Relaxed point defects in ZnTa2O6 (Pbcn)

Each is one defect in a periodic cell, named by the atoms that it adds and removes. Nearby atoms may have rearranged, and its site needn't be the most stable one. Unless it was free, the lattice is the bulk crystal's, which may come from another functional.

One O vacancy (O95Ta32Zn16), relaxed in r2SCAN:
143
Lattice="0 11.4676 0 0 -5.7338 -10.0686 -14.1803 -11.4676 0" pbc="T T T"
O -5.73 -6.327 -9.72
O -1.369 -3.469 -9.719
O -5.73 -0.6 -9.718
O -1.372 2.261 -9.72
O -10.566 -12.179 -9.637
O -10.721 -9.305 -9.635
O -5.969 -9.274 -9.63
O -10.563 -6.446 -9.63
O -10.736 -3.584 -9.618
O -5.97 -3.537 -9.625
O -1.118 -0.681 -9.617
O -1.124 5.054 -9.621
Ta -4.824 -4.715 -8.855
Ta -2.27 -1.849 -8.856
Ta -4.821 1.018 -8.86
Ta -2.281 3.871 -8.871
Ta -11.912 -13.308 -8.756
Ta -9.361 -10.435 -8.758
Zn -7.08 -7.655 -8.807
Ta -11.918 -7.578 -8.754
Zn -0.027 -4.8 -8.811
Zn -7.091 -1.92 -8.805
Zn -0.018 0.94 -8.814
Ta -9.371 -4.716 -8.75
O -13.053 -12.139 -7.975
O -8.222 -9.261 -7.98
O -3.623 -6.451 -7.975
O -3.468 -3.586 -7.98
O -8.238 -3.537 -7.971
O -3.629 -0.717 -7.977
O -3.471 2.15 -7.971
O -12.825 -9.191 -7.897
O -13.027 -6.383 -7.927
O -8.472 -6.325 -7.89
O -8.458 -0.587 -7.9
O -12.821 -3.468 -7.85
O -5.727 -5.139 -7.2
O -1.369 -2.269 -7.202
O -5.726 0.596 -7.201
O -1.372 3.454 -7.209
O -10.559 -10.744 -7.123
O -10.715 -7.888 -7.124
O -5.963 -7.928 -7.112
O -10.599 -5.022 -7.094
O -5.971 -2.196 -7.113
O -10.717 -2.13 -7.12
O -1.131 0.673 -7.108
O -1.099 6.411 -7.096
Ta -4.816 -6.754 -6.338
Ta -2.271 -3.886 -6.331
Zn -7.088 -3.81 -6.29
Ta -4.826 -1.021 -6.339
Zn -0.015 -0.945 -6.294
Ta -2.275 1.846 -6.332
Zn -7.079 1.92 -6.292
Zn -0.037 4.739 -6.325
Ta -11.919 -9.624 -6.246
Ta -9.36 -6.763 -6.234
Ta -11.933 -3.896 -6.223
Ta -9.357 -1.014 -6.242
O -13.054 -10.801 -5.463
O -8.221 -7.934 -5.457
O -3.627 -5.024 -5.46
O -8.227 -2.199 -5.461
O -3.473 -2.153 -5.464
O -3.627 0.713 -5.458
O -3.455 3.591 -5.455
O -12.815 -7.998 -5.386
O -8.463 -5.14 -5.381
O -12.81 -2.289 -5.383
O -8.457 0.604 -5.378
O -5.727 -6.333 -4.684
O -1.366 -3.46 -4.704
O -5.729 -0.596 -4.684
O -1.364 2.278 -4.683
O -10.72 -9.322 -4.605
O -10.572 -6.451 -4.613
O -10.741 -3.612 -4.628
O -5.967 -3.54 -4.599
O -10.554 -0.722 -4.604
O -1.126 -0.676 -4.595
O -5.959 2.195 -4.597
O -1.09 5.067 -4.619
Zn -13.746 -4.846 -4.318
Zn -7.076 -7.663 -3.773
Ta -4.824 -4.716 -3.822
Zn -7.085 -1.921 -3.778
Ta -2.259 -1.869 -3.823
Zn -0.018 0.943 -3.776
Ta -4.817 1.019 -3.817
Ta -2.245 3.915 -3.822
Ta -11.906 -7.605 -3.72
Ta -9.355 -4.721 -3.721
Ta -11.915 -1.836 -3.707
Ta -9.357 1.021 -3.721
O -13.03 -6.382 -2.997
O -3.463 -3.589 -2.953
O -8.225 -3.535 -2.951
O -13.054 -12.124 -2.943
O -12.824 -9.199 -2.855
O -8.465 -6.33 -2.867
O -12.797 -3.444 -2.864
O -3.627 -0.724 -2.946
O -8.456 -0.59 -2.856
O -8.221 2.2 -2.944
O -3.463 2.155 -2.946
O -3.626 5.019 -2.948
O -5.729 -5.136 -2.169
O -1.363 -2.277 -2.165
O -5.727 0.602 -2.166
O -1.356 3.459 -2.174
O -10.718 -7.883 -2.079
O -10.56 -5.009 -2.09
O -5.968 -2.195 -2.081
O -10.709 -2.136 -2.087
O -10.56 0.726 -2.08
O -1.131 0.667 -2.076
O -5.965 3.544 -2.077
O -1.166 6.339 -2.042
Zn -7.085 -3.802 -1.257
Ta -4.82 -1.019 -1.308
Zn -7.084 1.933 -1.253
Ta -2.272 1.851 -1.309
Ta -4.818 4.719 -1.301
Zn -0.005 4.839 -1.301
Ta -2.25 7.55 -1.329
Zn -0.018 10.52 -1.258
Ta -11.925 -9.62 -1.195
Ta -9.363 -6.746 -1.203
Ta -11.923 -3.88 -1.213
Ta -9.359 -1.008 -1.202
O -13.052 -5.062 -0.431
O -8.22 -2.185 -0.426
O -3.482 -2.14 -0.415
O -13.058 0.669 -0.413
O -3.629 0.72 -0.428
O -8.227 3.545 -0.426
O -3.463 3.583 -0.432
O -3.637 6.445 -0.424
O -12.82 -8 -0.34
O -8.464 -5.128 -0.348
O -12.821 -2.26 -0.338
O -8.468 0.613 -0.332
